Relaxed structures from a DFT study of these cases:
- HfI4 adsorbed on a full inhibitor layer of ethanol (bound by EtOH → C2H5O* + ½ H2; 5.7 per nm²) on bare Ru(0001)
- the reaction [C2H5O]* + HfI4 → I* + [C2H5O]HfI3 at a full inhibitor layer of ethanol (bound by EtOH → C2H5O* + ½ H2; 5.7 per nm²) on bare Ru(0001)
- the reaction HfI4 → HfI3* + I* at a full inhibitor layer of ethanol (bound by EtOH → C2H5O* + ½ H2; 5.7 per nm²) on bare Ru(0001)
- HfI4 adsorbed on a full inhibitor layer of ethanol (bound by EtOH → C2H5O* + ½ H2; 5.7 per nm²), less one molecule per cell, on bare Ru(0001)
- the reaction HfI4 → HfI3* + I* at a full inhibitor layer of ethanol (bound by EtOH → C2H5O* + ½ H2; 5.7 per nm²), less one molecule per cell, on bare Ru(0001)
- the reaction HfI4 → HfI4* (between the inhibitors) at a full inhibitor layer of ethanol (bound by EtOH → C2H5O* + ½ H2; 5.7 per nm²), less one molecule per cell, on bare Ru(0001)
- the reaction [C2H5O]* + HfI4 → I* + [C2H5O]HfI3 at a full inhibitor layer of ethanol (bound by EtOH → C2H5O* + ½ H2; 5.7 per nm²), less one molecule per cell, on bare Ru(0001)

They can include metastable forms and reference structures, such as a clean host or a free molecule. Learned potentials proposed many of the starting structures, and made any amorphous part.

A slab (C18H45O9Ru100), relaxed in r2SCAN+rVV10 with the first 50 atoms held:
172
Lattice="13.485 0 0 -6.7425 11.6784 0 0 0 25" pbc="T T F"
Ru 0 1.557 6
Ru 2.697 1.557 6
Ru 5.394 1.557 6
Ru 8.091 1.557 6
Ru 10.788 1.557 6
Ru -1.349 3.893 6
Ru 1.348 3.893 6
Ru 4.045 3.893 6
Ru 6.742 3.893 6
Ru 9.439 3.893 6
Ru -2.697 6.229 6
Ru 0 6.229 6
Ru 2.697 6.229 6
Ru 5.394 6.229 6
Ru 8.091 6.229 6
Ru -4.046 8.564 6
Ru -1.349 8.564 6
Ru 1.348 8.564 6
Ru 4.045 8.564 6
Ru 6.742 8.564 6
Ru -5.394 10.9 6
Ru -2.697 10.9 6
Ru 0 10.9 6
Ru 2.697 10.9 6
Ru 5.394 10.9 6
Ru 1.348 0.779 8.126
Ru 4.045 0.779 8.126
Ru 6.742 0.779 8.126
Ru 9.439 0.779 8.126
Ru 12.136 0.779 8.126
Ru 0 3.114 8.126
Ru 2.697 3.114 8.126
Ru 5.394 3.114 8.126
Ru 8.091 3.114 8.126
Ru 10.788 3.114 8.126
Ru -1.349 5.45 8.126
Ru 1.348 5.45 8.126
Ru 4.045 5.45 8.126
Ru 6.742 5.45 8.126
Ru 9.439 5.45 8.126
Ru -2.697 7.786 8.126
Ru 0 7.786 8.126
Ru 2.697 7.786 8.126
Ru 5.394 7.786 8.126
Ru 8.091 7.786 8.126
Ru -4.046 10.121 8.126
Ru -1.349 10.121 8.126
Ru 1.348 10.121 8.126
Ru 4.045 10.121 8.126
Ru 6.742 10.121 8.126
Ru 0.015 1.546 10.239
Ru 2.697 1.569 10.246
Ru -1.352 3.899 10.249
Ru 4.045 3.895 10.244
Ru 0.001 6.223 10.222
Ru 8.112 6.221 10.235
Ru -4.049 8.568 10.231
Ru 4.047 8.564 10.226
Ru -5.404 10.898 10.249
Ru -2.691 10.915 10.247
Ru 5.398 1.556 10.251
Ru 8.08 1.555 10.268
Ru 10.786 1.555 10.255
Ru 1.366 3.89 10.27
Ru 6.741 3.892 10.253
Ru 9.438 3.895 10.303
Ru -2.709 6.216 10.272
Ru 2.71 6.229 10.26
Ru 5.392 6.232 10.259
Ru -1.329 8.562 10.254
Ru 1.349 8.561 10.275
Ru 6.74 8.566 10.251
Ru 0 10.914 10.262
Ru 2.705 10.898 10.254
Ru 5.39 10.887 10.265
Ru 1.37 0.745 12.294
Ru 4.027 0.781 12.288
Ru 9.484 0.754 12.285
Ru 12.147 0.798 12.307
Ru -0.014 3.066 12.278
Ru 5.429 3.111 12.289
Ru 8.064 3.128 12.317
Ru 10.829 3.082 12.307
Ru 4.029 5.395 12.289
Ru -1.298 5.477 12.286
Ru 1.347 5.47 12.303
Ru 6.759 5.497 12.288
Ru 0.032 7.743 12.31
Ru -2.713 7.834 12.279
Ru 2.734 7.805 12.299
Ru 8.048 7.784 12.284
Ru -4.038 10.089 12.294
Ru -1.397 10.103 12.292
Ru 4.053 10.125 12.315
Ru 1.313 10.18 12.298
Ru 6.783 10.167 12.292
Ru 2.711 3.115 12.367
Ru 9.483 5.438 12.377
Ru 5.407 7.777 12.421
Ru 6.769 0.753 12.505
O 3.993 8.556 13.839
O -1.265 2.245 13.894
O 6.553 2.413 13.921
O 0.007 6.045 13.868
O 6.881 6.996 13.86
O -2.79 9.354 13.862
O 0.94 11.276 14.062
H 1.666 1.041 14.327
H 3.462 0.976 14.381
O 2.638 2.893 14.383
O 9.573 5.569 14.362
H -0.389 9.852 14.745
C 2.577 1.595 14.764
H 9.169 3.642 14.949
H 10.878 4.058 14.857
H 10.706 0.422 15.024
H 0.173 4.447 15.134
C 9.891 4.454 15.143
C 0.201 10.692 15.132
C 6.026 2.301 15.245
C 0.074 5.537 15.203
C 4.102 8.297 15.241
H 5.343 1.445 15.255
C 12.252 1.882 15.27
H 7.04 4.795 15.311
C 7.108 6.914 15.27
C -3.027 9.355 15.267
H -0.406 1.176 15.413
H 5.419 3.189 15.447
H 2.177 5.871 15.407
H 8.189 6.918 15.421
H -2.736 7.252 15.439
H 4.641 7.356 15.358
H -4.112 9.316 15.425
H 5.707 9.717 15.428
H 5.458 5.541 15.537
H -0.501 11.431 15.531
H 10.124 1.976 15.619
H 3.096 8.136 15.631
C 10.94 1.259 15.689
H -0.871 5.779 15.699
H 6.674 7.799 15.741
H -2.659 10.306 15.673
C 6.518 5.627 15.788
H -1.271 8.202 15.757
H 1.832 9.489 15.792
H 7.834 1.371 15.923
H -1.023 2.781 15.863
C 1.253 6.127 15.933
C -2.353 8.164 15.904
C 4.784 9.44 15.947
H 1.159 7.214 15.985
H 4.134 10.312 15.966
C 1.141 10.217 16.214
C 2.505 1.429 16.275
C 7.127 2.125 16.266
H 7.672 3.054 16.433
H 2.403 0.377 16.548
C 9.902 4.781 16.63
H 1.721 11.044 16.628
H 10.999 0.891 16.717
H 3.408 1.836 16.735
H 1.646 1.983 16.658
H -2.803 5.504 16.871
H 6.628 5.546 16.873
H 8.945 5.194 16.952
H 1.308 5.732 16.951
H -2.559 8.132 16.978
H 5.024 9.164 16.977
H 0.582 9.741 17.024
H 6.705 1.802 17.222
H 10.093 3.872 17.208

A slab (C18H45HfI4O9Ru100), relaxed in r2SCAN+rVV10 with the first 50 atoms held:
177
Lattice="13.485 0 0 -6.7425 11.6784 0 0 0 30" pbc="T T F"
Ru 0 1.557 6
Ru 2.697 1.557 6
Ru 5.394 1.557 6
Ru 8.091 1.557 6
Ru 10.788 1.557 6
Ru -1.349 3.893 6
Ru 1.348 3.893 6
Ru 4.045 3.893 6
Ru 6.742 3.893 6
Ru 9.439 3.893 6
Ru -2.697 6.229 6
Ru 0 6.229 6
Ru 2.697 6.229 6
Ru 5.394 6.229 6
Ru 8.091 6.229 6
Ru -4.046 8.564 6
Ru -1.349 8.564 6
Ru 1.348 8.564 6
Ru 4.045 8.564 6
Ru 6.742 8.564 6
Ru -5.394 10.9 6
Ru -2.697 10.9 6
Ru 0 10.9 6
Ru 2.697 10.9 6
Ru 5.394 10.9 6
Ru 1.348 0.779 8.126
Ru 4.045 0.779 8.126
Ru 6.742 0.779 8.126
Ru 9.439 0.779 8.126
Ru 12.136 0.779 8.126
Ru 0 3.114 8.126
Ru 2.697 3.114 8.126
Ru 5.394 3.114 8.126
Ru 8.091 3.114 8.126
Ru 10.788 3.114 8.126
Ru -1.349 5.45 8.126
Ru 1.348 5.45 8.126
Ru 4.045 5.45 8.126
Ru 6.742 5.45 8.126
Ru 9.439 5.45 8.126
Ru -2.697 7.786 8.126
Ru 0 7.786 8.126
Ru 2.697 7.786 8.126
Ru 5.394 7.786 8.126
Ru 8.091 7.786 8.126
Ru -4.046 10.121 8.126
Ru -1.349 10.121 8.126
Ru 1.348 10.121 8.126
Ru 4.045 10.121 8.126
Ru 6.742 10.121 8.126
Ru 2.695 1.548 10.24
Ru 0.014 1.552 10.236
Ru -1.349 3.903 10.244
Ru 0.001 6.228 10.224
Ru 5.388 6.224 10.246
Ru 8.114 6.225 10.246
Ru -4.048 8.565 10.227
Ru -1.335 8.561 10.247
Ru 6.747 8.578 10.237
Ru -2.693 10.918 10.245
Ru 5.403 1.557 10.256
Ru 8.083 1.558 10.267
Ru 10.784 1.557 10.251
Ru 1.36 3.891 10.255
Ru 4.048 3.89 10.253
Ru 6.744 3.89 10.261
Ru 9.441 3.901 10.288
Ru -2.707 6.22 10.277
Ru 2.708 6.235 10.256
Ru 1.354 8.571 10.269
Ru 4.042 8.575 10.26
Ru -5.405 10.901 10.265
Ru 0.007 10.906 10.264
Ru 2.699 10.893 10.255
Ru 5.386 10.895 10.259
Ru 1.4 0.754 12.291
Ru 4.009 0.77 12.287
Ru 9.479 0.771 12.283
Ru 12.169 0.818 12.306
Ru -0.016 3.069 12.288
Ru 2.699 3.09 12.312
Ru 5.412 3.092 12.318
Ru 8.079 3.098 12.314
Ru 10.827 3.097 12.302
Ru 4.031 5.438 12.311
Ru -1.308 5.48 12.303
Ru 1.314 5.478 12.28
Ru 6.757 5.502 12.291
Ru -2.725 7.838 12.279
Ru 0.024 7.75 12.31
Ru 2.724 7.805 12.291
Ru 5.42 7.76 12.285
Ru 8.033 7.787 12.291
Ru -4.029 10.112 12.315
Ru -1.396 10.105 12.279
Ru 1.331 10.149 12.319
Ru 4.086 10.118 12.348
Ru 6.758 10.169 12.297
Ru 9.453 5.431 12.375
Ru 6.776 0.729 12.495
O -1.239 2.351 13.869
O 6.735 2.378 13.861
O 0.043 6.172 13.871
O 6.788 7.087 13.854
O -2.789 9.317 13.869
O 0.852 11.205 14.086
O 9.27 5.461 14.347
O 4.541 10.144 14.286
I 3.564 4.126 14.638
H -0.357 9.663 14.707
H 10.237 3.726 14.883
H 4.294 8.183 14.888
H 1.87 1.377 15.019
H -2.282 5.175 15.009
H 2.854 9.194 14.979
C 3.943 9.199 15.14
C -0.047 10.654 15.058
H -0.949 11.279 15.088
C 10.181 4.789 15.168
H 2.266 6.858 15.181
C 7.035 7.364 15.238
C -0.997 2.369 15.278
C 6.674 2.381 15.286
C 0.326 5.951 15.258
H -2.609 7.138 15.332
C -3.038 9.214 15.267
H -5.82 10.791 15.313
H 3.18 0.269 15.36
H 0.063 2.145 15.436
H 0.698 4.926 15.362
H 8.104 7.212 15.406
H 6.78 8.418 15.405
H -4.116 9.099 15.406
H 8.402 1.134 15.533
H 8.72 2.866 15.489
H 11.76 0.371 15.553
H 5.922 1.646 15.6
H -1.17 3.388 15.639
H 6.31 3.365 15.594
H 0.963 7.967 15.634
H -1.223 8.162 15.736
H -2.731 10.151 15.744
C 2.271 0.704 15.788
H 10.554 1.627 15.841
H -0.61 6.029 15.82
C 1.339 6.949 15.752
C 8.037 2.106 15.856
H 6.52 5.41 15.932
C -2.298 8.044 15.852
C 11.605 1.367 15.973
H 5.167 6.555 15.981
C 6.243 6.447 16.133
C -5.479 11.337 16.198
H 1.538 10.06 16.401
C 0.562 10.543 16.442
C 9.791 4.921 16.631
C 4.25 9.508 16.594
H 0.396 0.133 16.659
H 8.764 4.586 16.785
H 1.563 6.774 16.807
H 5.329 9.538 16.764
O 2.645 1.49 16.907
H 8.02 2.149 16.948
H -2.521 7.943 16.918
H 3.834 10.475 16.884
H -5.048 10.635 16.915
H 0.676 11.512 16.924
H 11.821 1.349 17.046
H 9.856 5.956 16.963
H -0.093 9.932 17.069
H 6.468 6.666 17.18
H 3.822 8.738 17.242
H 10.449 4.313 17.259
Hf 2.742 2.404 18.51
I 0.602 4.048 18.625
I 5.099 3.71 18.668
I 2.571 0.533 20.432

A slab (C16H40IO8Ru100), relaxed in r2SCAN+rVV10 with the first 50 atoms held:
165
Lattice="13.485 0 0 -6.7425 11.6784 0 0 0 30" pbc="T T F"
Ru 0 1.557 6
Ru 2.697 1.557 6
Ru 5.394 1.557 6
Ru 8.091 1.557 6
Ru 10.788 1.557 6
Ru -1.349 3.893 6
Ru 1.348 3.893 6
Ru 4.045 3.893 6
Ru 6.742 3.893 6
Ru 9.439 3.893 6
Ru -2.697 6.229 6
Ru 0 6.229 6
Ru 2.697 6.229 6
Ru 5.394 6.229 6
Ru 8.091 6.229 6
Ru -4.046 8.564 6
Ru -1.349 8.564 6
Ru 1.348 8.564 6
Ru 4.045 8.564 6
Ru 6.742 8.564 6
Ru -5.394 10.9 6
Ru -2.697 10.9 6
Ru 0 10.9 6
Ru 2.697 10.9 6
Ru 5.394 10.9 6
Ru 1.348 0.779 8.126
Ru 4.045 0.779 8.126
Ru 6.742 0.779 8.126
Ru 9.439 0.779 8.126
Ru 12.136 0.779 8.126
Ru 0 3.114 8.126
Ru 2.697 3.114 8.126
Ru 5.394 3.114 8.126
Ru 8.091 3.114 8.126
Ru 10.788 3.114 8.126
Ru -1.349 5.45 8.126
Ru 1.348 5.45 8.126
Ru 4.045 5.45 8.126
Ru 6.742 5.45 8.126
Ru 9.439 5.45 8.126
Ru -2.697 7.786 8.126
Ru 0 7.786 8.126
Ru 2.697 7.786 8.126
Ru 5.394 7.786 8.126
Ru 8.091 7.786 8.126
Ru -4.046 10.121 8.126
Ru -1.349 10.121 8.126
Ru 1.348 10.121 8.126
Ru 4.045 10.121 8.126
Ru 6.742 10.121 8.126
Ru 2.694 1.549 10.241
Ru 0.013 1.552 10.233
Ru 10.786 1.556 10.249
Ru -1.347 3.904 10.243
Ru 0.001 6.229 10.224
Ru 5.386 6.223 10.247
Ru 8.114 6.225 10.246
Ru -4.047 8.565 10.227
Ru 6.747 8.577 10.236
Ru -2.694 10.919 10.242
Ru 5.407 1.559 10.261
Ru 8.083 1.557 10.264
Ru 1.361 3.893 10.255
Ru 4.049 3.888 10.258
Ru 6.745 3.891 10.263
Ru 9.445 3.902 10.286
Ru -2.708 6.223 10.283
Ru 2.708 6.234 10.259
Ru -1.337 8.563 10.25
Ru 1.354 8.57 10.267
Ru 4.041 8.573 10.259
Ru -5.409 10.903 10.259
Ru 0.006 10.904 10.264
Ru 2.699 10.893 10.255
Ru 5.385 10.894 10.256
Ru 1.402 0.751 12.291
Ru 4.004 0.77 12.287
Ru 9.481 0.771 12.28
Ru 12.174 0.82 12.306
Ru -0.02 3.068 12.283
Ru 2.694 3.088 12.314
Ru 5.407 3.099 12.329
Ru 8.081 3.095 12.307
Ru 10.824 3.101 12.297
Ru 4.03 5.437 12.316
Ru -1.309 5.482 12.303
Ru 1.312 5.479 12.283
Ru 6.757 5.504 12.289
Ru -2.733 7.837 12.289
Ru 0.022 7.751 12.31
Ru 2.724 7.805 12.291
Ru 5.419 7.76 12.285
Ru 8.032 7.786 12.291
Ru -4.025 10.117 12.303
Ru -1.402 10.113 12.279
Ru 1.327 10.144 12.317
Ru 4.084 10.118 12.344
Ru 6.759 10.169 12.294
Ru 9.449 5.424 12.378
Ru 6.781 0.724 12.493
O -1.183 2.312 13.881
O 6.803 2.367 13.863
O 0.046 6.196 13.872
O 6.786 7.09 13.856
O -2.825 9.362 13.876
O 0.83 11.181 14.085
O 4.519 10.152 14.284
O 9.258 5.408 14.353
I 3.623 4.068 14.639
H -0.35 9.634 14.763
H 10.51 3.861 14.919
H 4.229 8.199 14.891
H -2.282 5.462 15.021
H 2.812 9.243 14.976
C 3.9 9.224 15.139
C -0.059 10.646 15.071
H -0.974 11.252 15.079
H 0.331 2.011 15.23
C -0.739 2.257 15.241
H 8.991 2.797 15.227
C 10.267 4.905 15.182
H 2.268 6.86 15.219
C 7.026 7.378 15.238
C -3.219 9.467 15.244
C 6.915 2.36 15.283
C 0.282 6.049 15.275
H -4.312 9.406 15.289
H 8.638 1.071 15.352
H 0.605 5.016 15.449
H 8.096 7.231 15.412
H 6.771 8.433 15.394
H 12.041 0.255 15.526
H 0.996 8.05 15.546
H 6.605 3.35 15.635
H -2.867 7.404 15.6
H -2.929 10.461 15.606
H 6.201 1.628 15.678
C 8.336 2.062 15.689
H -0.855 3.262 15.665
C 1.324 7.028 15.744
H -0.664 6.211 15.801
H 6.506 5.43 15.94
C 11.961 1.229 16.012
H 5.155 6.577 15.966
H 10.905 1.501 16.057
C 6.227 6.467 16.133
C -2.593 8.358 16.05
H -1.505 8.434 16.06
H 1.53 10.117 16.437
C 0.56 10.613 16.454
C 9.845 4.981 16.64
C 4.211 9.532 16.592
H 8.452 2.122 16.775
H 8.897 4.463 16.787
H 1.498 6.915 16.818
H 5.29 9.527 16.767
H 3.827 10.515 16.871
H 0.693 11.612 16.867
H 12.343 1.152 17.034
H 9.715 6.015 16.962
H -2.952 8.38 17.082
H -0.097 10.055 17.127
H 6.442 6.695 17.181
H 3.753 8.781 17.243
H 10.597 4.511 17.28

A molecule (C2H5HfI3O), relaxed in r2SCAN+rVV10:
12
C2H5HfI3O
C -0.735 -1.536 -0.798
C -0.134 -0.222 -1.24
O 0.258 0.548 -0.118
H -1.616 -1.367 -0.178
H -0.013 -2.116 -0.224
H -1.032 -2.118 -1.671
H 0.753 -0.377 -1.859
H -0.851 0.373 -1.812
Hf 0.699 1.421 1.454
I -0.82 3.636 1.612
I 0.173 -0.268 3.481
I 3.318 2.027 1.353

A slab (C16H40HfI4O8Ru100), relaxed in r2SCAN+rVV10 with the first 50 atoms held:
169
Lattice="13.485 0 0 -6.7425 11.6784 0 0 0 30" pbc="T T F"
Ru 0 1.557 6
Ru 2.697 1.557 6
Ru 5.394 1.557 6
Ru 8.091 1.557 6
Ru 10.788 1.557 6
Ru -1.349 3.893 6
Ru 1.348 3.893 6
Ru 4.045 3.893 6
Ru 6.742 3.893 6
Ru 9.439 3.893 6
Ru -2.697 6.229 6
Ru 0 6.229 6
Ru 2.697 6.229 6
Ru 5.394 6.229 6
Ru 8.091 6.229 6
Ru -4.046 8.564 6
Ru -1.349 8.564 6
Ru 1.348 8.564 6
Ru 4.045 8.564 6
Ru 6.742 8.564 6
Ru -5.394 10.9 6
Ru -2.697 10.9 6
Ru 0 10.9 6
Ru 2.697 10.9 6
Ru 5.394 10.9 6
Ru 1.348 0.779 8.126
Ru 4.045 0.779 8.126
Ru 6.742 0.779 8.126
Ru 9.439 0.779 8.126
Ru 12.136 0.779 8.126
Ru 0 3.114 8.126
Ru 2.697 3.114 8.126
Ru 5.394 3.114 8.126
Ru 8.091 3.114 8.126
Ru 10.788 3.114 8.126
Ru -1.349 5.45 8.126
Ru 1.348 5.45 8.126
Ru 4.045 5.45 8.126
Ru 6.742 5.45 8.126
Ru 9.439 5.45 8.126
Ru -2.697 7.786 8.126
Ru 0 7.786 8.126
Ru 2.697 7.786 8.126
Ru 5.394 7.786 8.126
Ru 8.091 7.786 8.126
Ru -4.046 10.121 8.126
Ru -1.349 10.121 8.126
Ru 1.348 10.121 8.126
Ru 4.045 10.121 8.126
Ru 6.742 10.121 8.126
Ru 2.683 1.55 10.242
Ru 0.02 1.551 10.239
Ru 10.776 1.555 10.247
Ru -1.354 3.904 10.247
Ru 4.054 3.905 10.241
Ru 0.004 6.227 10.226
Ru 8.095 6.236 10.241
Ru -4.055 8.556 10.24
Ru -1.331 8.564 10.249
Ru -0.006 10.898 10.248
Ru 2.717 10.887 10.247
Ru 5.404 1.554 10.254
Ru 8.088 1.568 10.26
Ru 1.353 3.902 10.277
Ru 6.735 3.885 10.253
Ru 9.439 3.887 10.253
Ru -2.696 6.216 10.276
Ru 2.699 6.221 10.269
Ru 5.39 6.226 10.265
Ru 1.344 8.564 10.265
Ru 4.053 8.575 10.257
Ru 6.744 8.559 10.26
Ru -5.39 10.908 10.268
Ru -2.693 10.906 10.251
Ru 5.387 10.888 10.273
Ru 6.777 0.749 12.312
Ru 4.049 0.825 12.298
Ru 9.396 0.765 12.302
Ru 12.115 0.822 12.274
Ru -0.026 3.086 12.288
Ru 2.74 3.107 12.292
Ru 5.35 3.1 12.317
Ru 8.089 3.148 12.317
Ru 10.835 3.094 12.312
Ru 6.775 5.443 12.313
Ru 9.423 5.431 12.304
Ru -1.33 5.47 12.311
Ru 1.348 5.458 12.329
Ru 4.04 5.475 12.3
Ru 5.412 7.743 12.298
Ru -2.72 7.814 12.29
Ru 0.019 7.758 12.317
Ru 2.733 7.781 12.301
Ru 8.065 7.782 12.296
Ru -4.009 10.081 12.291
Ru -1.382 10.087 12.314
Ru 1.323 10.144 12.293
Ru 6.766 10.093 12.303
Ru 1.339 0.744 12.358
Ru 4.055 10.093 12.369
O -0.041 6.214 13.842
O -1.327 2.369 13.852
O 3.996 2.373 13.878
O 8.094 4.704 13.861
O -2.69 9.315 13.86
O 1.343 11.649 13.852
H 7.232 10.286 14.311
O 1.285 0.546 14.352
H 2.909 8.287 14.373
O 4.055 10.034 14.366
H 5.307 7.644 14.716
H 6.079 11.598 14.689
C -6.361 11.298 14.845
H 7.598 7.02 15.013
C 3.587 8.916 15.033
H 2.898 4.531 15.077
H 6.418 1.428 15.308
C -1.305 2.466 15.273
C 3.74 2.56 15.273
H 4.649 4.514 15.341
C 8.05 4.932 15.263
C -0.207 6.198 15.26
H 9.321 6.666 15.269
C -2.675 9.39 15.283
H -1.606 11.243 15.327
H -3.367 11.421 15.337
C 1.244 11.646 15.274
H 8.032 2.112 15.444
H 2.785 2.071 15.49
H 10.089 2.103 15.507
H -1.383 3.528 15.531
H -1.255 6.448 15.468
H 0.601 8.169 15.512
H 11.077 0.637 15.579
H -0.331 2.094 15.609
C 3.708 4.03 15.62
H 7.065 4.614 15.625
H -0.024 5.173 15.603
C 8.305 6.39 15.566
C 4.696 8.023 15.552
H -1.839 8.778 15.643
H 0.605 10.802 15.562
H 8.812 4.299 15.737
H -3.609 8.948 15.653
C -2.535 10.826 15.722
H 2.247 11.471 15.674
C 7.404 1.275 15.755
H 4.529 2.047 15.833
H 1.77 6.864 15.767
C 11.033 1.69 15.87
C 0.734 7.166 15.928
H 2.926 9.225 15.862
H 4.293 7.155 16.084
H 5.357 8.577 16.222
C -6.13 11.015 16.322
H -5.158 10.553 16.492
H 8.178 6.6 16.632
H 3.549 4.163 16.695
H 6.576 10.353 16.705
H 7.312 1.287 16.844
H -2.52 10.898 16.814
H 0.575 0.275 16.882
H 11.047 1.761 16.962
H 0.541 7.199 17.004
I -2.455 5.09 18.22
I 6.749 4.43 18.873
I 8.465 8.449 19.271
Hf 8.889 5.838 19.627
I 9.351 5.375 22.207

A slab (C16H40HfI4O8Ru100), relaxed in r2SCAN+rVV10 with the first 50 atoms held:
169
Lattice="13.485 0 0 -6.7425 11.6784 0 0 0 30" pbc="T T F"
Ru 0 1.557 6
Ru 2.697 1.557 6
Ru 5.394 1.557 6
Ru 8.091 1.557 6
Ru 10.788 1.557 6
Ru -1.349 3.893 6
Ru 1.348 3.893 6
Ru 4.045 3.893 6
Ru 6.742 3.893 6
Ru 9.439 3.893 6
Ru -2.697 6.229 6
Ru 0 6.229 6
Ru 2.697 6.229 6
Ru 5.394 6.229 6
Ru 8.091 6.229 6
Ru -4.046 8.564 6
Ru -1.349 8.564 6
Ru 1.348 8.564 6
Ru 4.045 8.564 6
Ru 6.742 8.564 6
Ru -5.394 10.9 6
Ru -2.697 10.9 6
Ru 0 10.9 6
Ru 2.697 10.9 6
Ru 5.394 10.9 6
Ru 1.348 0.779 8.126
Ru 4.045 0.779 8.126
Ru 6.742 0.779 8.126
Ru 9.439 0.779 8.126
Ru 12.136 0.779 8.126
Ru 0 3.114 8.126
Ru 2.697 3.114 8.126
Ru 5.394 3.114 8.126
Ru 8.091 3.114 8.126
Ru 10.788 3.114 8.126
Ru -1.349 5.45 8.126
Ru 1.348 5.45 8.126
Ru 4.045 5.45 8.126
Ru 6.742 5.45 8.126
Ru 9.439 5.45 8.126
Ru -2.697 7.786 8.126
Ru 0 7.786 8.126
Ru 2.697 7.786 8.126
Ru 5.394 7.786 8.126
Ru 8.091 7.786 8.126
Ru -4.046 10.121 8.126
Ru -1.349 10.121 8.126
Ru 1.348 10.121 8.126
Ru 4.045 10.121 8.126
Ru 6.742 10.121 8.126
Ru 0.017 1.555 10.235
Ru 10.777 1.562 10.247
Ru -1.356 3.905 10.248
Ru 4.049 3.898 10.245
Ru 6.735 3.888 10.249
Ru -0.001 6.224 10.225
Ru 8.098 6.238 10.243
Ru -4.06 8.554 10.242
Ru -1.331 8.564 10.25
Ru 4.048 8.566 10.216
Ru -0.006 10.903 10.25
Ru 2.713 10.9 10.247
Ru 2.684 1.556 10.253
Ru 5.406 1.553 10.257
Ru 8.085 1.572 10.264
Ru 1.354 3.898 10.28
Ru 9.439 3.892 10.258
Ru -2.701 6.213 10.276
Ru 2.694 6.222 10.264
Ru 5.391 6.233 10.268
Ru 1.34 8.56 10.279
Ru 6.742 8.559 10.267
Ru -5.39 10.904 10.256
Ru -2.688 10.911 10.255
Ru 5.388 10.892 10.267
Ru 1.316 0.724 12.335
Ru 9.391 0.745 12.306
Ru 4.049 0.82 12.307
Ru 6.772 0.759 12.328
Ru 12.094 0.812 12.272
Ru -0.024 3.079 12.294
Ru 2.721 3.099 12.312
Ru 5.345 3.1 12.314
Ru 10.83 3.097 12.313
Ru 8.074 3.158 12.318
Ru 4.036 5.444 12.296
Ru 6.772 5.435 12.301
Ru 9.416 5.444 12.321
Ru -1.335 5.462 12.311
Ru 1.35 5.455 12.327
Ru 0.019 7.749 12.321
Ru -2.716 7.816 12.29
Ru 2.74 7.799 12.307
Ru 5.394 7.795 12.325
Ru 8.063 7.793 12.3
Ru -4.005 10.086 12.286
Ru -1.38 10.08 12.315
Ru 4.053 10.086 12.311
Ru 1.334 10.151 12.296
Ru 6.808 10.166 12.335
O -0.024 6.165 13.838
O 4.039 8.577 13.843
O -1.336 2.334 13.856
O 4.051 2.388 13.884
O 8.055 4.726 13.886
O -2.641 9.288 13.876
O 1.415 11.668 13.883
O -6.202 11.406 14.055
H -4.293 11.12 14.796
H 6.811 6.838 14.969
C -5.337 10.973 15.102
H 2.716 4.322 15.206
H 4.443 4.71 15.16
H 8.561 7 15.225
H -0.765 10.512 15.245
C 8.42 0.075 15.284
H 7.887 2.153 15.332
C 12.089 2.297 15.279
C 4.01 2.605 15.29
H 9.998 2.737 15.324
C 7.835 4.972 15.271
C -0.058 6.026 15.255
C 3.983 8.642 15.266
C -2.416 9.166 15.276
H -5.477 9.896 15.262
H 4.975 10.543 15.308
H 9.503 0.181 15.421
H -1.812 8.267 15.442
H 11.032 4.161 15.453
H 0.164 4.978 15.493
C 7.665 6.45 15.535
H 1.942 6.73 15.532
H 2.982 8.996 15.538
H 11.998 1.25 15.586
C 3.695 4.048 15.613
H 6.936 4.419 15.571
H -1.082 6.238 15.583
H 0.708 7.995 15.625
H 6.042 9.164 15.582
H 3.246 1.939 15.708
H 4.981 2.319 15.707
H -0.447 2.676 15.671
H 4.107 7.623 15.654
H 1.371 10.809 15.749
H -2.296 11.288 15.662
H 6.597 1.056 15.834
C 10.921 3.119 15.766
H 8.686 4.57 15.833
H -3.383 9.017 15.773
C 5.049 9.565 15.794
C -1.697 10.385 15.803
C 7.671 1.238 15.889
C 0.938 6.959 15.894
H 1.229 1.132 16.209
C 1.132 0.058 16.38
H 7.488 6.637 16.598
H 3.694 4.208 16.695
H -6.618 11.538 16.751
H 7.954 1.382 16.935
H 10.838 3.08 16.856
H 4.943 9.688 16.875
H -1.468 10.273 16.866
H 0.92 6.859 16.983
H -4.895 11.441 17.153
I -2.679 6.408 18.217
I 7.061 4.266 18.977
I 7.224 8.666 19.173
Hf 8.544 6.392 19.636
I 9.152 6.244 22.225
